Relaxed point defects in Pr2S2Se (Pnma)

Each is one defect in a periodic cell, named by the atoms that it adds and removes. Nearby atoms may have rearranged, and its site needn't be the most stable one. Unless it was free, the lattice is the bulk crystal's, which may come from another functional.

One S vacancy (Pr24S23Se12, charge +2), relaxed in r2SCAN+rVV10:
59
Lattice="0 0 10.8857 11.3488 0 0 0 12.1852 0" pbc="T T T"
Pr 9.201 5.095 0.005
Pr 9.202 9.126 0.002
S 7.141 3.013 0.6
S 7.049 7.11 0.588
S 7.143 11.205 0.596
S 10.877 3.049 1.305
S 10.879 11.173 1.304
S 10.841 7.113 1.364
Pr 5.701 1.017 2.034
Pr 5.579 5.084 1.986
Pr 5.58 9.14 1.985
Se 2.742 1.006 2.188
Se 2.599 5.038 2.222
Se 2.598 9.157 2.218
Pr 0.062 1.018 3.209
Se 8.271 5.094 3.228
Se 8.27 9.13 3.229
Pr 11.217 5.064 3.453
Pr 11.217 9.158 3.451
Se 8.53 1.019 3.688
S 5.163 3.051 4.048
S 5.164 7.109 4.045
S 5.164 11.166 4.052
S 1.336 7.11 4.821
S 1.236 2.962 4.898
S 1.244 11.257 4.893
Pr 3.497 1.018 5.445
Pr 3.487 5.093 5.399
Pr 3.487 9.127 5.4
Pr 7.678 3.174 5.501
Pr 7.804 7.109 5.475
Pr 7.683 11.042 5.497
S 9.948 5.074 6.037
S 9.951 9.137 6.037
S 6.143 1.018 6.831
S 6.089 5.118 6.843
S 6.09 9.103 6.845
Pr 0.067 7.108 7.399
Pr 0.142 3.167 7.523
Pr 0.143 11.051 7.518
Se 3.015 7.105 7.641
Se 3.072 3.061 7.655
Se 3.075 11.154 7.655
Se 8.743 2.951 8.529
Se 8.741 11.291 8.516
Se 8.707 7.116 8.668
Pr 5.773 3.039 8.915
Pr 5.734 7.108 8.912
Pr 5.775 11.178 8.912
S 0.51 1.013 9.408
S 0.497 5.093 9.5
S 0.495 9.119 9.497
S 4.355 1.019 10.322
S 4.301 5.068 10.304
S 4.302 9.154 10.302
Pr 9.251 1.018 10.781
Pr 2.212 11.165 10.849
Pr 2.211 3.053 10.851
Pr 2.154 7.107 10.884

One Se vacancy (Pr24S24Se11, charge +2), loosely relaxed in r2SCAN+rVV10:
59
Lattice="0 0 10.8857 11.3488 0 0 0 12.1852 0" pbc="T T T"
Pr 9.206 5.087 0.031
Pr 9.205 9.129 0.03
S 7.08 3.03 0.604
S 7.057 7.106 0.595
S 7.08 11.181 0.604
S 10.944 2.987 1.382
S 10.88 7.11 1.378
S 10.947 11.231 1.382
Pr 5.592 5.071 1.978
Pr 5.591 9.144 1.976
Pr 5.736 1.016 2.082
Se 2.626 5.004 2.161
Se 2.625 9.194 2.163
Se 8.298 5.058 3.236
Se 8.298 9.167 3.235
Se 8.325 1.02 3.263
Pr 11.274 5.067 3.43
Pr 11.275 9.151 3.429
Pr 11.181 1.014 3.498
S 5.112 2.986 4.045
S 5.186 7.105 4.049
S 5.115 11.228 4.045
S 1.436 2.95 4.766
S 1.395 7.109 4.801
S 1.439 11.269 4.766
Pr 3.533 5.09 5.411
Pr 3.533 9.125 5.406
Pr 7.803 3.066 5.498
Pr 7.828 7.106 5.457
Pr 7.806 11.149 5.497
Pr 3.568 1.014 5.606
S 9.928 1.013 6.047
S 9.992 5.067 6.008
S 9.993 9.144 6.007
S 6.147 5.052 6.834
S 6.15 9.164 6.832
S 6.152 1.013 6.92
Pr 0.076 3.043 7.371
Pr 0.096 7.107 7.378
Pr 0.074 11.172 7.37
Se 3.056 7.105 7.636
Se 3.042 3.07 7.694
Se 3.042 11.136 7.694
Se 8.724 3.076 8.668
Se 8.746 7.116 8.674
Se 8.722 11.155 8.666
Pr 5.791 7.105 8.884
Pr 5.757 3.045 8.952
Pr 5.757 11.164 8.953
S 0.486 1.011 9.448
S 0.464 5.093 9.457
S 0.465 9.118 9.458
S 4.313 5.1 10.281
S 4.312 9.113 10.281
S 4.094 1.016 10.649
Pr 2.087 3.163 10.698
Pr 2.09 11.049 10.701
Pr 2.164 7.104 10.841
Pr 9.234 1.015 10.866

One Pr vacancy (Pr23S24Se12, charge -3), loosely relaxed in r2SCAN+rVV10:
59
Lattice="0 0 10.8857 11.3488 0 0 0 12.1852 0" pbc="T T T"
Pr 9.224 5.063 0.032
Pr 9.226 9.157 0.033
Pr 9.301 1.014 0.229
S 7.036 3.056 0.612
S 7.046 7.109 0.586
S 7.034 11.161 0.613
S 10.864 3.14 1.302
S 10.866 11.081 1.305
S 10.87 7.111 1.384
Pr 5.555 1.019 2.011
Pr 5.576 5.077 1.991
Pr 5.576 9.146 1.994
Se 2.591 1.006 2.21
Se 2.622 5.093 2.176
Se 2.622 9.104 2.175
Se 8.263 1.02 3.264
Se 8.277 5.093 3.255
Se 8.276 9.134 3.255
Pr 11.259 4.958 3.442
Pr 11.26 9.26 3.444
S 5.178 3.071 4.068
S 5.174 7.108 4.062
S 5.179 11.148 4.069
S 1.349 7.11 4.811
S 1.42 3.105 4.861
S 1.419 11.117 4.86
Pr 3.405 1.018 5.32
Pr 7.876 2.985 5.448
Pr 3.481 5.051 5.42
Pr 3.483 9.168 5.417
Pr 7.876 11.234 5.449
Pr 7.828 7.109 5.479
S 9.965 5.068 6.036
S 9.964 9.146 6.038
S 9.993 1.014 6.065
S 6.132 1.018 6.808
S 6.166 5.066 6.831
S 6.166 9.152 6.831
Pr 0.093 3.018 7.38
Pr 0.102 7.107 7.391
Pr 0.094 11.197 7.379
Se 3.063 7.109 7.637
Se 3.065 3.014 7.671
Se 3.067 11.197 7.669
Se 8.746 3.032 8.724
Se 8.736 7.116 8.661
Se 8.745 11.203 8.727
Pr 5.792 3.028 8.899
Pr 5.782 7.107 8.883
Pr 5.792 11.188 8.899
S 0.501 5.095 9.444
S 0.502 9.117 9.446
S 0.502 1.013 9.516
S 4.328 1.018 10.284
S 4.311 5.081 10.278
S 4.313 9.141 10.28
Pr 2.138 7.107 10.813
Pr 2.137 3.023 10.871
Pr 2.14 11.19 10.869

One Pr vacancy (Pr23S24Se12, charge -2, atomic moments summing to 0.6 μB), loosely relaxed in r2SCAN+rVV10:
59
Lattice="0 0 10.8857 11.3488 0 0 0 12.1852 0" pbc="T T T"
Pr 9.231 5.063 0.022
Pr 9.234 9.156 0.023
Pr 9.333 1.016 0.189
S 7.067 3.025 0.635
S 7.053 7.108 0.588
S 7.066 11.193 0.633
S 10.875 3.135 1.29
S 10.875 11.087 1.292
S 10.866 7.111 1.371
Pr 5.545 1.018 2.03
Pr 5.583 5.077 1.992
Pr 5.583 9.144 1.992
Se 2.609 1.005 2.211
Se 2.623 5.085 2.176
Se 2.624 9.111 2.175
Se 8.399 1.02 3.334
Se 8.276 5.093 3.257
Se 8.275 9.135 3.257
Pr 11.257 4.959 3.436
Pr 11.258 9.258 3.437
S 5.181 3.056 4.061
S 5.174 7.108 4.059
S 5.184 11.161 4.061
S 1.343 7.109 4.806
S 1.406 3.09 4.863
S 1.403 11.127 4.863
Pr 3.403 1.017 5.338
Pr 3.475 5.058 5.417
Pr 3.478 9.164 5.415
Pr 7.818 3.04 5.487
Pr 7.824 7.109 5.476
Pr 7.819 11.177 5.485
S 9.867 1.013 6.011
S 9.962 5.064 6.035
S 9.962 9.148 6.034
S 6.11 1.018 6.815
S 6.144 5.075 6.839
S 6.145 9.145 6.84
Pr 0.116 3.054 7.383
Pr 0.098 7.107 7.384
Pr 0.118 11.163 7.383
Se 3.058 7.11 7.638
Se 3.068 3.021 7.676
Se 3.068 11.193 7.675
Se 8.748 3 8.693
Se 8.731 7.118 8.655
Se 8.748 11.237 8.695
Pr 5.788 3.025 8.915
Pr 5.776 7.108 8.893
Pr 5.788 11.191 8.914
S 0.5 5.093 9.436
S 0.501 9.12 9.438
S 0.503 1.012 9.47
S 4.336 1.018 10.302
S 4.319 5.074 10.284
S 4.32 9.147 10.283
Pr 2.142 7.107 10.817
Pr 2.143 3.031 10.863
Pr 2.145 11.183 10.864

One interstitial S atom (Pr24S25Se12, charge -2), relaxed in r2SCAN+rVV10:
61
Lattice="0 0 10.8857 11.3488 0 0 0 12.1852 0" pbc="T T T"
Pr 9.21 0.998 0.019
Pr 1.963 3.053 0.021
Pr 9.205 5.085 0.018
Pr 9.209 9.136 0.032
S 7.102 7.151 0.585
S 7.106 11.117 0.587
S 7.345 3.039 0.68
S 4.456 3.043 0.819
S 10.823 3.047 1.447
S 10.831 7.123 1.396
S 10.835 11.156 1.396
Pr 5.608 0.983 1.984
Pr 5.611 5.104 1.98
Pr 5.58 9.136 1.977
Se 2.61 9.128 2.228
Se 2.538 0.85 2.258
Se 2.537 5.22 2.259
Se 8.286 0.999 3.303
Se 8.286 5.09 3.298
Se 8.271 9.136 3.279
Pr 11.242 1.003 3.471
Pr 11.241 5.084 3.472
Pr 11.22 9.136 3.46
S 5.183 7.109 4.06
S 5.191 11.159 4.06
S 5.195 3.044 4.157
S 1.32 7.131 4.85
S 1.366 3.046 4.864
S 1.321 11.146 4.856
Pr 3.48 9.136 5.343
Pr 3.533 1.006 5.405
Pr 3.528 5.076 5.405
Pr 7.824 7.089 5.499
Pr 7.827 11.177 5.501
Pr 7.78 3.042 5.567
S 9.989 1.006 6.07
S 9.985 5.073 6.069
S 9.964 9.132 6.05
S 6.153 9.132 6.746
S 6.148 1.01 6.892
S 6.142 5.073 6.888
Pr 0.08 3.043 7.442
Pr 0.111 7.118 7.431
Pr 0.114 11.154 7.433
Se 3.063 7.163 7.559
Se 3.069 11.107 7.56
Se 3.035 3.036 7.698
Se 8.678 3.049 8.667
Se 8.755 7.129 8.662
Se 8.76 11.153 8.662
Pr 5.806 7.172 8.851
Pr 5.814 11.09 8.852
Pr 5.658 3.039 9.153
S 0.466 0.983 9.496
S 0.458 5.099 9.494
S 0.489 9.132 9.498
S 4.3 0.626 10.212
S 4.286 5.451 10.206
S 4.286 9.132 10.295
Pr 2.16 7.135 10.876
Pr 2.166 11.138 10.874

One interstitial Se atom (Pr24S24Se13, charge -2), loosely relaxed in r2SCAN+rVV10:
61
Lattice="0 0 10.8857 11.3488 0 0 0 12.1852 0" pbc="T T T"
Pr 9.193 0.998 0.013
Pr 9.186 5.085 0.013
Pr 9.222 9.136 0.026
S 7.118 7.163 0.584
S 7.124 11.104 0.584
S 7.319 3.039 0.666
Se 4.383 3.042 0.861
S 10.831 7.122 1.39
S 10.838 11.162 1.389
S 10.78 3.047 1.462
Pr 5.634 0.934 2.012
Pr 5.64 5.148 2.01
Pr 5.582 9.137 1.972
Se 2.617 9.128 2.229
Se 2.535 0.813 2.267
Se 2.528 5.25 2.267
Se 8.298 0.996 3.303
Se 8.298 5.098 3.299
Se 8.273 9.136 3.282
Pr 11.252 0.997 3.469
Pr 11.249 5.092 3.468
Pr 11.222 9.137 3.454
S 5.189 7.122 4.067
S 5.195 11.147 4.072
S 5.202 3.048 4.171
S 1.373 3.047 4.848
S 1.321 7.141 4.855
S 1.324 11.137 4.866
Pr 3.534 1.008 5.405
Pr 3.529 5.078 5.404
Pr 3.478 9.133 5.356
Pr 7.831 7.094 5.503
Pr 7.835 11.17 5.501
Pr 7.782 3.042 5.561
S 9.966 9.132 6.047
S 9.992 0.999 6.064
S 9.99 5.08 6.065
S 6.156 9.131 6.742
S 6.152 1.007 6.889
S 6.147 5.073 6.886
Pr 0.069 3.042 7.411
Pr 0.116 7.126 7.43
Pr 0.12 11.148 7.433
Se 3.066 7.152 7.564
Se 3.076 11.115 7.567
Se 3.021 3.036 7.701
Se 8.678 3.048 8.659
Se 8.761 7.131 8.657
Se 8.766 11.152 8.656
Pr 5.818 7.175 8.847
Pr 5.827 11.081 8.847
Pr 5.658 3.039 9.12
S 0.448 0.978 9.485
S 0.439 5.108 9.483
S 0.499 9.132 9.495
S 4.337 0.595 10.234
S 4.311 5.477 10.224
S 4.291 9.13 10.294
Pr 1.838 3.057 10.88
Pr 2.174 7.139 10.878
Pr 2.182 11.137 10.871

One interstitial Pr atom (Pr25S24Se12, charge +3), loosely relaxed in r2SCAN+rVV10:
61
Lattice="0 0 10.8857 11.3488 0 0 0 12.1852 0" pbc="T T T"
Pr 9.207 9.141 0.026
S 6.948 3.046 0.494
S 7.039 7.139 0.538
S 7.036 11.14 0.536
S 10.906 7.134 1.331
S 10.907 11.151 1.33
S 10.731 3.049 1.44
Pr 5.464 0.866 1.937
Pr 5.464 5.232 1.937
Pr 5.579 9.143 1.986
Se 2.615 1.033 2.191
Se 2.615 5.044 2.191
Se 2.628 9.131 2.198
Pr 8.255 3.046 2.701
Se 8.386 0.421 3.166
Se 8.383 5.674 3.171
Se 8.265 9.141 3.27
Pr 11.246 9.142 3.426
Pr 0.008 0.93 3.483
Pr 0.007 5.168 3.482
S 5.528 3.047 3.953
S 5.19 7.113 4.065
S 5.193 11.166 4.066
S 1.424 3.05 4.804
S 1.404 7.138 4.833
S 1.404 11.147 4.833
Pr 3.55 0.996 5.401
Pr 3.549 5.099 5.401
Pr 3.52 9.141 5.4
Pr 7.822 7.198 5.565
Pr 7.823 11.089 5.566
S 9.983 1.046 6.016
Pr 7.857 3.051 5.965
S 9.983 5.045 6.017
S 10.017 9.138 6.026
S 6.122 9.141 6.844
S 6.137 1.007 6.863
S 6.135 5.088 6.863
Pr 0.135 3.048 7.398
Pr 0.12 7.107 7.406
Pr 0.121 11.172 7.407
Se 3.048 3.042 7.609
Se 3.06 7.081 7.619
Se 3.059 11.19 7.621
Se 8.73 7.167 8.619
Se 8.73 11.126 8.619
Se 8.724 3.053 8.742
Pr 5.646 3.045 8.868
Pr 5.738 7.131 8.899
Pr 5.738 11.144 8.898
S 0.502 1.034 9.484
S 0.502 5.055 9.486
S 0.483 9.137 9.457
S 4.26 1.01 10.262
S 4.259 5.084 10.263
S 4.276 9.139 10.282
Pr 9.267 0.854 10.755
Pr 2.16 3.046 10.825
Pr 9.267 5.242 10.755
Pr 2.142 7.142 10.82
Pr 2.143 11.137 10.821

S in place of one Pr atom (Pr23S25Se12, charge +1), relaxed in r2SCAN+rVV10:
60
Lattice="0 0 10.8857 11.3488 0 0 0 12.1852 0" pbc="T T T"
Pr 2.117 3.002 0.042
Pr 9.215 5.078 0.007
Pr 9.219 9.137 0.009
Pr 2.119 11.209 0.037
Pr 9.22 1.015 0.073
S 7.025 7.109 0.531
S 7.102 3.04 0.658
S 7.104 11.175 0.658
S 10.872 7.109 1.295
S 10.856 3.051 1.383
S 10.86 11.172 1.382
Pr 5.579 5.081 1.944
Pr 5.582 9.143 1.946
Pr 5.53 1.016 2.132
Se 2.567 1.005 2.169
Se 2.612 5.096 2.163
Se 2.615 9.107 2.163
Se 8.32 1.019 3.228
Se 8.296 5.146 3.198
Se 8.294 9.077 3.201
Pr 11.24 5.088 3.447
Pr 11.238 9.133 3.444
Pr 11.333 1.018 3.53
S 5.231 3.12 4.014
S 5.172 7.111 4.015
S 5.229 11.091 4.017
S 1.362 7.114 4.794
S 1.317 3.135 4.875
S 1.322 11.089 4.876
Pr 3.524 5.048 5.261
Pr 3.524 9.166 5.271
Pr 7.796 3.129 5.351
Pr 7.796 11.088 5.354
Pr 7.795 7.105 5.48
S 9.87 1.008 6.035
S 9.917 5.091 6.023
S 9.918 9.118 6.024
S 3.84 1.004 6.473
S 6.124 5.046 6.824
S 6.129 9.163 6.827
S 5.937 1.012 6.897
Pr 0.009 3.024 7.37
Pr 0.085 7.104 7.369
Pr 0.015 11.182 7.37
Se 3.182 2.875 7.621
Se 3.047 7.101 7.565
Se 3.182 11.315 7.635
Se 8.707 3.011 8.648
Se 8.705 11.218 8.645
Se 8.735 7.115 8.661
Pr 5.753 7.101 8.831
Pr 5.857 3.089 9.043
Pr 5.857 11.116 9.043
S 0.514 1.01 9.434
S 0.542 5.011 9.404
S 0.54 9.191 9.405
S 4.252 5.037 10.207
S 4.25 9.168 10.206
S 4.365 1.014 10.334
Pr 2.129 7.105 10.797

S in place of one Pr atom (Pr23S25Se12, charge +3), loosely relaxed in r2SCAN+rVV10:
60
Lattice="0 0 10.8857 11.3488 0 0 0 12.1852 0" pbc="T T T"
Pr 9.331 1.017 0.014
Pr 9.202 5.091 0.01
Pr 9.203 9.127 0.005
S 7.052 7.107 0.596
S 7.108 2.939 0.7
S 7.1 11.275 0.693
S 10.861 3.096 1.298
S 10.858 11.127 1.3
S 10.858 7.111 1.383
Se 2.537 1.008 1.944
Pr 5.603 5.065 1.976
Pr 5.602 9.154 1.97
Pr 5.616 1.018 2.076
Se 2.625 5.001 2.229
Se 2.623 9.205 2.228
Se 8.265 5.089 3.26
Se 8.263 9.142 3.259
Pr 11.224 5.017 3.366
Pr 11.223 9.2 3.366
S 0.786 1.013 3.465
Se 8.88 1.027 3.734
S 5.224 7.109 4.046
S 5.172 3.007 4.078
S 5.168 11.21 4.076
S 1.321 2.613 4.758
S 1.378 7.111 4.769
S 1.32 11.602 4.757
Pr 3.586 5.162 5.39
Pr 3.586 9.06 5.384
Pr 7.849 7.11 5.48
Pr 3.658 1.017 5.616
Pr 7.727 3.158 5.561
Pr 7.723 11.061 5.555
S 9.596 1.012 5.897
S 10.028 5.042 5.983
S 10.028 9.17 5.981
S 6.109 5.095 6.876
S 6.11 9.127 6.876
S 6.123 1.018 6.991
Pr 0.118 7.107 7.346
Pr 11.329 3.059 7.438
Pr 11.327 11.155 7.436
Se 2.961 3.152 7.568
Se 3.065 7.111 7.628
Se 2.96 11.066 7.569
Se 8.732 7.116 8.632
Se 8.671 3.05 8.667
Se 8.671 11.189 8.666
Pr 5.771 7.109 8.919
Pr 5.721 3.053 8.987
Pr 5.719 11.162 8.983
S 0.464 1.013 9.378
S 0.442 5.109 9.418
S 0.439 9.104 9.418
S 4.278 5.084 10.302
S 4.275 9.134 10.299
S 4.132 1.018 10.491
Pr 2.034 3.158 10.764
Pr 2.033 11.056 10.763
Pr 2.131 7.108 10.867

S in place of one Pr atom (Pr23S25Se12, charge -1), loosely relaxed in r2SCAN+rVV10:
60
Lattice="0 0 10.8857 11.3488 0 0 0 12.1852 0" pbc="T T T"
Pr 9.219 5.076 0.02
Pr 9.22 9.137 0.023
Pr 9.225 1.015 0.095
S 7.025 7.106 0.527
S 7.093 3.027 0.606
S 7.094 11.185 0.604
S 10.891 7.108 1.308
S 10.876 3.059 1.405
S 10.878 11.161 1.406
Pr 5.588 5.058 1.919
Pr 5.587 9.159 1.918
Se 2.583 1.006 2.148
Pr 5.544 1.015 2.145
Se 2.625 5.108 2.135
Se 2.629 9.094 2.134
Se 8.353 1.019 3.226
Se 8.309 5.133 3.189
Se 8.305 9.091 3.192
Pr 11.237 5.102 3.441
Pr 11.234 9.106 3.437
Pr 0.019 1.017 3.523
S 5.248 3.139 3.986
S 5.175 7.108 4.006
S 5.245 11.074 3.986
S 1.349 3.186 4.836
S 1.381 7.109 4.797
S 1.347 11.029 4.834
Pr 3.549 5.024 5.271
Pr 3.549 9.189 5.277
Pr 7.803 3.044 5.431
Pr 7.815 7.101 5.446
Pr 7.803 11.168 5.427
S 9.965 1.011 6.032
S 9.942 5.073 6.027
S 9.938 9.131 6.026
S 2.566 1.009 6.61
S 6.141 5.049 6.812
S 6.143 9.164 6.809
S 6.255 1.017 6.858
Pr 0.108 2.988 7.39
Pr 0.085 7.105 7.375
Pr 0.104 11.218 7.388
Se 3.062 7.101 7.554
Se 3.086 2.916 7.767
Se 3.087 11.292 7.769
Se 8.809 3.061 8.704
Se 8.729 7.117 8.656
Se 8.811 11.167 8.704
Pr 5.762 7.104 8.828
Pr 5.906 2.986 8.905
Pr 5.907 11.225 8.903
S 0.508 5.063 9.444
S 0.505 9.146 9.444
S 0.474 1.012 9.53
S 4.286 5.005 10.157
S 4.285 9.206 10.154
S 4.39 1.015 10.349
Pr 2.151 7.106 10.764
Pr 2.146 3.006 10.881
Pr 2.146 11.207 10.877

S in place of one Pr atom (Pr23S25Se12, charge -3), relaxed in r2SCAN+rVV10:
60
Lattice="0 0 10.8857 11.3488 0 0 0 12.1852 0" pbc="T T T"
Pr 9.192 5.051 0.035
Pr 9.192 9.17 0.031
Pr 9.123 1.016 0.087
S 7.123 7.13 0.541
S 7.015 3.03 0.613
S 7.014 11.193 0.62
S 10.878 7.112 1.337
S 10.842 3.043 1.393
S 10.843 11.17 1.395
Pr 5.615 5.178 1.919
Pr 5.609 9.096 1.957
Se 2.515 1.002 2.127
Se 2.627 5.076 2.156
Se 2.616 9.12 2.154
Pr 5.432 1.033 2.459
Se 8.369 5.167 3.202
Se 8.35 9.09 3.214
Se 8.32 1.019 3.266
Pr 11.336 1.006 3.532
Pr 11.284 5.095 3.457
Pr 11.275 9.117 3.463
S 5.479 3.428 3.937
S 5.392 10.845 4.007
S 5.161 7.104 4.085
S 1.41 7.102 4.841
S 1.31 3.118 4.854
S 1.318 11.083 4.852
Pr 7.903 3.109 5.44
Pr 3.559 4.889 5.429
Pr 3.538 9.248 5.438
S 4.307 1.107 5.456
Pr 7.811 7.107 5.472
Pr 7.875 11.116 5.453
S 9.967 5.1 6.046
S 9.968 1.011 6.063
S 9.958 9.1 6.05
S 6.007 1.02 6.625
S 6.18 5.057 6.859
S 6.174 9.136 6.862
Pr 0.137 3.029 7.434
Pr 0.116 7.102 7.416
Pr 0.13 11.181 7.424
Se 3.071 7.078 7.622
Se 2.971 11.084 7.833
Se 2.968 3.065 7.856
Se 8.666 11.216 8.649
Se 8.681 3.016 8.656
Se 8.74 7.108 8.667
Pr 5.701 3.037 8.924
Pr 5.784 7.102 8.878
Pr 5.69 11.171 8.925
S 0.411 1.003 9.52
S 0.431 5.089 9.492
S 0.425 9.119 9.491
S 4.304 5.111 10.266
S 4.314 9.089 10.286
S 4.363 1.011 10.442
Pr 2.154 3.029 10.829
Pr 2.151 7.102 10.816
Pr 2.153 11.171 10.825

S in place of one Pr atom (Pr23S25Se12, charge +2, atomic moments summing to 0.7 μB), loosely relaxed in r2SCAN+rVV10:
60
Lattice="0 0 10.8857 11.3488 0 0 0 12.1852 0" pbc="T T T"
Pr 9.218 5.077 0.021
S 7.042 7.105 0.597
S 7.121 2.931 0.72
S 7.097 11.266 0.684
S 10.837 11.071 1.213
S 10.854 3.086 1.278
S 10.852 7.107 1.383
Se 2.511 0.928 1.992
Pr 5.597 5.068 1.996
Pr 5.586 9.153 1.974
Pr 5.607 1.001 2.077
Se 2.613 5.029 2.192
Se 2.604 9.218 2.206
Se 8.27 5.087 3.265
Se 8.246 9.15 3.253
S 0.758 0.664 3.362
Pr 11.247 4.946 3.427
Pr 11.207 9.179 3.352
Se 8.883 1.023 3.72
S 5.187 7.104 4.042
S 5.181 3.014 4.065
S 5.152 11.216 4.083
S 1.349 7.138 4.766
S 1.398 11.531 4.825
S 1.458 3.039 4.914
Pr 3.496 5.116 5.422
Pr 3.555 9.073 5.371
Pr 7.823 7.111 5.47
Pr 3.587 1.123 5.599
Pr 7.733 3.157 5.577
Pr 7.713 11.081 5.555
S 9.642 1.029 5.867
S 9.965 5.076 6.018
S 10.002 9.186 5.97
S 6.095 5.096 6.872
S 6.089 9.128 6.864
S 6.108 1.025 6.964
Pr 0.093 7.126 7.339
Pr 0.09 3.113 7.398
Pr 11.32 11.163 7.431
Se 3.041 7.114 7.633
Se 2.958 11.089 7.564
Se 3.057 3.101 7.74
Se 8.714 7.109 8.629
Se 8.659 11.187 8.649
Se 8.718 3.035 8.653
Pr 5.758 7.102 8.913
Pr 5.769 3.056 9.007
Pr 5.721 11.174 8.967
S 0.461 1.015 9.361
S 0.462 5.131 9.427
S 0.427 9.106 9.406
S 4.304 5.088 10.319
S 4.28 9.14 10.289
S 4.181 1.014 10.481
Pr 2.06 11.065 10.714
Pr 2.05 3.134 10.777
Pr 9.335 1.027 10.883
Pr 2.129 7.103 10.854
Pr 9.174 9.103 10.866

S in place of one Pr atom (Pr23S25Se12, charge -2, atomic moments summing to 0.7 μB), loosely relaxed in r2SCAN+rVV10:
60
Lattice="0 0 10.8857 11.3488 0 0 0 12.1852 0" pbc="T T T"
Pr 9.187 5.046 0.036
Pr 9.188 9.159 0.033
Pr 9.138 1.015 0.079
S 7.008 3.017 0.635
S 7.094 7.093 0.564
S 7.02 11.18 0.625
S 10.855 7.106 1.342
S 10.842 3.04 1.393
S 10.84 11.176 1.39
Pr 5.586 5.132 1.961
Pr 5.594 9.078 1.966
Se 2.559 1.009 2.139
Se 2.612 5.079 2.166
Se 2.613 9.117 2.154
Pr 5.495 0.992 2.334
Se 8.325 5.128 3.226
Se 8.336 9.075 3.218
Se 8.326 1.017 3.277
Pr 0.007 1.015 3.529
Pr 11.266 5.089 3.458
Pr 11.269 9.122 3.457
S 5.376 3.332 4.032
S 5.362 10.851 4.022
S 5.159 7.093 4.084
S 1.39 7.104 4.849
S 1.327 11.084 4.838
S 1.324 3.136 4.853
S 4.463 1.164 5.33
Pr 3.52 9.222 5.435
Pr 7.89 11.093 5.44
Pr 7.922 3.11 5.461
Pr 3.511 4.988 5.455
Pr 7.805 7.101 5.487
S 9.96 9.106 6.049
S 9.981 1.01 6.059
S 9.967 5.102 6.053
S 6.065 1.028 6.633
S 6.167 5.058 6.865
S 6.166 9.136 6.86
Pr 0.141 3.027 7.429
Pr 0.104 7.11 7.429
Pr 0.141 11.184 7.412
Se 3.059 7.102 7.646
Se 2.994 3.094 7.82
Se 3.02 11.155 7.756
Se 8.666 11.224 8.64
Se 8.669 3.015 8.653
Se 8.733 7.113 8.679
Pr 5.695 3.062 8.947
Pr 5.782 7.103 8.887
Pr 5.697 11.147 8.936
S 0.424 1.005 9.514
S 0.427 5.083 9.496
S 0.432 9.137 9.491
S 4.302 5.116 10.296
S 4.307 9.1 10.283
S 4.358 1.008 10.404
Pr 2.149 3.033 10.829
Pr 2.134 7.106 10.824
Pr 2.155 11.181 10.82

Se in place of one Pr atom (Pr23S24Se13, charge +1), relaxed in r2SCAN+rVV10:
60
Lattice="0 0 10.8857 11.3488 0 0 0 12.1852 0" pbc="T T T"
Pr 2.119 2.992 0.03
Pr 9.21 5.067 0.009
Pr 9.216 9.127 0.011
Pr 2.12 11.198 0.032
Pr 9.221 1.007 0.072
S 7.02 7.102 0.538
S 7.094 3.031 0.65
S 7.097 11.168 0.65
S 10.871 7.096 1.302
S 10.859 3.043 1.38
S 10.86 11.16 1.379
Pr 5.581 5.07 1.946
Pr 5.581 9.138 1.952
Pr 5.537 1.01 2.109
Se 2.575 0.994 2.161
Se 2.614 5.08 2.165
Se 2.616 9.1 2.164
Se 8.322 1.011 3.227
Se 8.296 5.125 3.199
Se 8.292 9.078 3.201
Pr 11.239 5.074 3.445
Pr 11.238 9.119 3.441
Pr 11.33 1.006 3.517
S 5.222 3.09 4.034
S 5.182 7.099 4.015
S 5.226 11.107 4.037
S 1.362 7.101 4.797
S 1.32 3.115 4.866
S 1.326 11.082 4.866
Pr 3.522 5.05 5.27
Pr 3.525 9.146 5.273
Pr 7.809 3.111 5.365
Pr 7.813 11.088 5.37
Pr 7.803 7.09 5.474
S 9.893 0.999 6.033
S 9.93 5.078 6.026
S 9.926 9.106 6.024
Se 3.822 1.001 6.285
S 6.132 5.047 6.823
S 6.141 9.146 6.821
S 6.043 1.008 6.878
Pr 0.024 3.02 7.376
Pr 0.087 7.094 7.378
Pr 0.027 11.168 7.372
Se 3.171 2.936 7.609
Se 3.051 7.095 7.569
Se 3.176 11.253 7.614
Se 8.712 3 8.651
Se 8.734 7.105 8.666
Se 8.715 11.206 8.651
Pr 5.754 7.095 8.836
Pr 5.851 3.079 9.024
Pr 5.856 11.112 9.023
S 0.515 0.996 9.433
S 0.537 5.01 9.418
S 0.531 9.177 9.416
S 4.255 5.029 10.213
S 4.255 9.167 10.209
S 4.362 1.006 10.312
Pr 2.133 7.098 10.798
